Relaxed surfaces of Hf3TiO8 (I-42m)

Miller indices refer to the conventional cell with roughly a = 5.0 Å, c = 10.5 Å. A slab's termination, or an adsorbate's site, needn't be the most stable one. Unless it was free, the lattice is the bulk crystal's, which may come from another functional.

A (217) slab (27 Hf, 72 O and 9 Ti atoms), relaxed in r2SCAN with the first 44 atoms held:
108
Lattice="9.4807 0 0 -1.3249 11.1288 0 0 0 27.2518" pbc="T T F"
O 5.302 1.29 11.524
O 8.015 8.575 11.483
Hf 6.272 7.519 11.556
O 2.648 10.086 11.763
Hf 1.532 3.568 11.866
O 8.238 0.132 11.999
O 9.025 2.708 12.098
Hf 4.947 10.747 12.175
O 2.787 1.847 12.318
O 3.532 4.276 12.456
O 7.978 6.088 12.523
Ti 0.207 6.797 12.485
O 6.691 3.903 12.722
Hf 4.947 2.846 12.795
O 2.652 7.747 12.763
O 1.323 5.414 13.002
Hf -1.118 10.025 13.105
O 5.588 6.588 13.238
O 6.375 9.165 13.337
Hf 3.622 6.074 13.414
O 0.137 8.304 13.557
Ti 8.362 2.124 13.724
O 0.882 10.732 13.695
O 6.653 1.416 13.762
O 1.328 3.075 14.002
Hf 2.297 9.303 14.034
O 4.041 10.359 13.961
O -0.002 0.742 14.241
Hf 7.038 5.352 14.344
O 4.264 1.916 14.477
O 5.051 4.492 14.576
Hf 2.297 1.402 14.653
O 8.293 3.631 14.796
O -0.443 6.06 14.934
O 4.004 7.872 15.001
Ti 5.713 8.581 14.963
O 2.716 5.687 15.2
O 8.159 9.531 15.241
Hf 0.972 4.63 15.273
O 6.829 7.198 15.48
Hf 5.713 0.68 15.583
O 1.614 8.372 15.716
O 2.401 10.949 15.815
Hf -0.352 7.859 15.892
O 2.415 1.24 7.391
O 5.319 0.866 7.836
O 1.205 4.338 7.841
Hf 2.302 11.031 8.123
Hf 2.331 2.911 8.525
O 4.292 3.664 8.54
O -0.333 7.281 8.499
O 3.832 9.361 8.784
O 2.643 6.857 8.974
Hf 0.942 5.884 9.072
O 7.735 10.559 9.052
Ti 5.587 9.662 9.198
O 1.258 9.7 9.325
O 6.638 8.248 9.369
Hf 5.632 1.918 9.494
Hf -0.647 8.863 9.621
O 3.585 1.115 9.725
O 7.589 2.649 9.75
O 6.827 0.23 9.974
Ti 4.334 4.934 10.035
O 1.109 2.214 10.054
O 2.53 4.393 10.195
Hf 8.921 1.011 10.308
O 6.431 5.793 10.353
Hf 2.869 8.194 10.43
O 0.036 4.888 10.671
O 5.298 3.583 10.754
O 0.876 7.489 10.853
Hf 7.597 4.321 10.99
O 4.126 6.597 11.042
O 4.948 9.047 11.051
Ti 2.832 0.304 11.292
O -0.23 10.878 11.297
O 7.71 1.27 16.125
O 5.626 10.012 16.136
Ti 4.436 3.882 16.213
O 1.398 0.791 16.409
O 2.712 3.104 16.379
O 6.832 4.843 16.369
O 5.643 2.606 16.685
Hf 3.019 7.146 16.763
Hf 7.743 11.036 16.779
O 0.238 3.754 16.907
Hf 7.773 3.144 17.023
O 1.251 6.174 17.25
O 4.379 5.315 17.4
O 4.978 7.724 17.377
O 8.191 7.104 17.506
Ti 1.709 10.474 17.5
O 5.459 0.175 17.665
O 0.022 9.425 17.676
Hf 6.312 6.212 17.786
Hf 1.511 2.313 18.01
O 2.872 8.981 18.001
Hf 4.957 9.638 18.067
O 9.158 1.568 18.159
O 6.974 9.91 18.417
O 2.72 0.733 18.604
O 7.887 4.576 18.607
Ti 0.21 5.267 18.658
Hf 8.335 8.216 19.094
O 1.294 3.942 19.235
O 6.647 7.308 19.476
O 0.068 6.776 19.736

A (213) slab (18 Hf, 48 O and 6 Ti atoms), relaxed in r2SCAN with the first 30 atoms held:
72
Lattice="6.2961 0 0 1.995 11.0284 0 0 0 26.7899" pbc="T T F"
O 0.954 0.11 11.265
Hf 7.449 7.764 11.291
O 6.483 9.551 11.475
O 2.62 5.85 11.567
O 5.089 7.442 11.759
Hf 4.301 9.472 11.762
O 4.824 2.07 11.942
Hf 5.454 0.152 12.233
O 0.954 4.101 12.365
Ti 2.306 1.861 12.703
O 3.094 0.189 12.799
O 2.411 9.185 12.805
O 7.25 6.943 13.148
Hf 5.454 3.569 13.174
O 0.625 1.655 13.45
O 4.488 5.356 13.358
O 3.094 3.247 13.642
Hf 2.306 5.277 13.645
O 4.824 8.904 13.824
Hf 5.454 6.986 14.115
O 7.25 10.935 14.248
Ti 2.306 8.694 14.586
O 6.712 4.99 14.687
O 3.094 7.023 14.682
O 5.255 2.748 15.031
Hf 5.454 10.403 15.057
O 2.493 1.162 15.241
O 6.922 8.489 15.333
Hf 0.311 1.083 15.527
O 3.094 10.081 15.525
O 1.972 7.618 7.33
O 5.211 9.12 7.552
O 2.684 10.611 8.092
Hf 6.455 7.578 8.152
Hf 3.231 8.701 8.414
O 3.109 1.302 8.538
Ti 5.961 10.645 8.775
O 4.536 6.909 8.914
O 7.119 8.964 9.259
Hf 1.129 0.952 9.423
O 6.481 2.856 9.366
O 3.018 4.218 9.36
O 5.16 0.671 9.821
O 6.999 6.31 9.804
O 4.611 10.176 9.819
Hf 4.312 2.706 9.944
Hf 1.295 4.357 10.335
O 2.981 8.265 10.447
Ti 4.254 6.162 10.624
O 2.383 2.327 10.896
O 5.104 4.508 10.868
O 2.727 4.615 15.703
O 5.213 6.844 16.137
Hf 3.552 2.736 16.157
Ti 6.519 4.577 16.526
O 4.797 0.821 16.643
Hf 3.433 6.152 16.753
O 0.906 2.836 16.931
O 5.284 9.635 16.884
O 4.777 4.502 17.164
O 2.55 7.925 17.315
O 1 0.301 17.404
O 1.105 5.896 17.435
Hf 6.612 8.025 17.442
O 3.268 2.27 18.093
Hf 3.727 9.42 18.061
Ti 4.573 0.375 18.492
O 7.347 9.707 18.507
O 4.96 7.908 18.628
Hf 1.455 1.589 18.672
O 4.675 11.018 19.26
O 5.804 1.335 19.386

A (215) slab (21 Hf, 56 O and 7 Ti atoms), relaxed in r2SCAN with the first 31 atoms held:
84
Lattice="9.4807 0 0 -2.8564 9.0402 0 0 0 25.2957" pbc="T T F"
O 7.947 1.6 10.828
O 0.675 2.862 10.798
Hf 0.766 0.828 10.932
O 6.169 4.438 11.116
O 3.834 3.092 11.194
O 2.446 5.966 11.176
Ti 0 6.947 11.313
O -1.709 7.578 11.639
Hf 2.091 4.026 11.695
O -0.07 5.133 11.67
Hf 4.181 1.104 12.076
O 5.382 6.828 12.085
O 6.182 0.217 12.323
O 1.116 7.995 12.353
Hf 3.415 7.223 12.457
O 2.194 1.793 12.641
O -0.14 0.447 12.719
O 7.952 3.321 12.701
Ti 5.506 4.302 12.839
Hf 7.597 1.381 13.22
O 5.436 2.487 13.196
O 3.797 4.932 13.164
O 1.407 4.182 13.61
Hf 6.831 7.499 13.601
O -0.649 6.612 13.849
O 6.622 5.35 13.878
Hf -0.559 4.578 13.982
O 3.977 0.676 14.227
O 2.509 6.842 14.245
O 4.844 8.188 14.167
Ti 1.532 1.657 14.364
O 0.7 5.309 6.913
O 6.959 7.016 7.195
O 0.91 1.903 7.496
Hf -2.634 9.005 7.571
O -0.573 8.428 7.69
O 7.786 0.549 7.906
Ti 1.055 3.751 7.861
O 3.956 2.195 8.047
Hf -0.763 6.329 7.952
O 2.413 8.164 8.083
Hf 3.778 0.319 8.64
O -0.452 4.096 8.727
O 2.376 4.397 9.018
O 6.65 2.852 9.113
O 4.7 5.498 9.088
Hf 2.784 6.515 9.156
Hf 4.741 3.404 9.377
Ti 6.929 0.844 9.457
O 0.65 6.954 9.534
O 6.684 8.602 9.533
O -1.789 5.852 9.634
O 5.128 1.054 10.127
O 4.062 7.833 10.117
Hf 5.97 6.68 10.181
O 2.685 0.506 10.43
Hf 8.095 3.729 10.496
O -0.17 2.28 14.807
Hf 0.816 7.825 14.847
O -1.419 8.93 14.941
O 6.959 1.397 15.166
Hf 2.846 4.901 15.243
O 2.434 2.716 15.536
O 4.798 3.818 15.51
O 0.773 5.389 15.64
O 6.604 7.081 15.581
O 7.965 4.313 15.828
Ti 4.118 8.113 15.852
Hf 5.066 1.808 16.045
Hf 6.104 5.221 16.133
O 4.272 6.263 16.138
O 2.407 8.659 16.209
Hf 8.305 2.023 16.69
O -0.118 7.459 16.746
Hf -1.954 8.195 16.905
O 5.33 8.957 16.99
Ti -0.393 5.281 17.056
O 6.519 2.551 17.319
O 2.621 4.588 17.267
O 0.826 1.144 17.417
Hf 2.157 2.742 17.536
O 3.822 1.776 17.615
O 7.386 6.041 17.675
O 0.008 3.63 17.762

A (321) slab (24 Hf, 64 O and 8 Ti atoms), relaxed in r2SCAN with the first 36 atoms held:
96
Lattice="6.2961 0 0 2.6173 15.0691 0 0 0 25.9132" pbc="T T F"
Hf 3.148 0.417 11.018
O 2.201 8.324 11.108
Hf 6.607 9.375 11.362
O 4.425 9.664 11.432
O 1.352 1.242 11.524
O 5.654 4.229 11.634
Hf 1.153 3.264 11.707
O 3.513 2.699 11.761
O 6.293 11.469 11.869
O 1.518 5.633 12.089
Ti 4.612 12.222 12.051
O 8.391 12.99 12.237
Hf 5.454 6.111 12.396
O 4.507 14.018 12.486
Hf 0 0 12.74
O 4.114 0.289 12.81
O 3.659 6.936 12.902
O 7.96 9.923 13.011
O 5.819 8.393 13.139
Hf 3.459 8.958 13.084
O 5.982 2.094 13.247
Ti 4.301 2.847 13.429
O 3.824 11.327 13.467
O 1.783 3.615 13.615
Hf 7.76 11.805 13.773
O 4.196 4.643 13.863
Hf 2.306 5.694 14.118
O 6.42 5.983 14.188
O 5.965 12.63 14.28
O 1.352 0.549 14.389
O 8.126 14.087 14.517
Hf 5.765 14.652 14.462
O 1.992 7.789 14.625
O 3.513 1.953 14.844
Ti 6.607 8.541 14.807
O 4.09 9.309 14.993
O 2.407 3.277 7.116
O 5.271 14.514 7.311
O 5.1 1.1 7.372
Hf 3.093 1.358 7.493
O 2.197 9.911 7.789
O 4.83 11.011 8.153
O 1.247 1.539 8.401
Hf 0.987 3.703 8.431
O 5.377 4.747 8.503
Ti 7 10.499 8.473
O 6.99 12.377 8.457
Hf 4.903 13.018 8.56
O 3.827 7.895 8.823
O 2.983 14.006 8.82
Ti 5.969 0.79 8.916
O 1.213 6.162 9.033
Hf 5.399 6.768 9.156
O 6.075 9.076 9.311
Hf 3.64 9.821 9.34
O 3.695 1.628 9.411
O 6.053 2.637 9.829
O 2.165 3.879 9.988
Hf 4.324 3.7 10.081
O 7.971 10.687 10.119
Hf 8.083 12.942 10.157
O 5.866 13.717 10.188
O 3.783 12.102 10.315
O 3.99 5.795 10.462
Ti 2.161 6.577 10.56
O 8.011 15.063 10.685
O 6.136 7.245 10.928
Hf 1.225 2.388 15.324
O 6.653 10.328 15.308
O 2.489 11.773 15.483
Hf 4.565 11.283 15.593
O 5.68 3.269 15.658
O 1.594 4.699 15.812
Hf 5.552 5.269 15.96
O 3.645 6.241 15.985
O 5.839 7.577 16.226
O 4.263 13.516 16.221
Ti 2.517 14.263 16.242
O 3.812 0.036 16.392
O 6.166 0.985 16.618
Hf 4.254 2.106 16.692
O 2.284 2.38 16.991
Hf 3.572 8.357 17.045
Hf 7.811 11.051 17.026
O 3.56 10.398 17.237
Ti 2.602 5.187 17.26
O 5.871 11.597 17.296
O 4.116 4.174 17.414
O 7.812 9.039 17.486
O 7.97 13.159 17.528
O 6.535 5.549 17.723
Hf 5.85 13.635 17.701
O 2.451 6.82 18.133
Hf 6.639 7.496 18.061
O 4.862 8.168 18.53
O 5.387 14.296 19.286

A (101) slab (9 Hf, 24 O and 3 Ti atoms), relaxed in r2SCAN with the first 12 atoms held:
36
Lattice="5.0121 0 0 -2.5061 5.7759 0 0 0 27.9427" pbc="T T F"
O 3.89 2.142 12.016
Hf 2.506 0.17 12.311
O 1.122 3.859 12.843
O -1.464 4.623 12.831
Ti 0 2.514 13.44
O 3.548 0.405 14.049
O 1.122 1.168 14.037
Hf 2.506 4.858 14.569
O -1.122 2.886 14.864
O 1.464 3.353 15.469
Hf 2.506 1.427 15.698
O -1.042 5.276 15.927
O -0.929 3.863 7.456
Hf 2.788 2.349 8.093
O 3.758 0.449 8.183
O 1.366 0.864 8.307
Ti -0.034 4.88 8.658
O 1.421 3.512 9.116
O 3.745 2.487 9.721
Hf 0.118 0.977 9.887
O -1.103 4.98 10.254
O 1.455 5.463 10.925
Hf 2.528 3.574 11.173
O 1.479 1.673 11.278
O 1.303 5.72 16.63
Hf -0.01 3.787 16.822
O 1.073 1.768 17.314
O 3.574 2.377 17.455
Ti -0.276 0.672 18.106
O -1.739 4.842 18.255
O 0.678 3.876 18.8
Hf 2.28 2.525 19.14
O 3.391 0.723 19.402
O 0.961 1.114 19.864
Hf -0.671 5.052 19.851
O 3.221 3.568 20.56
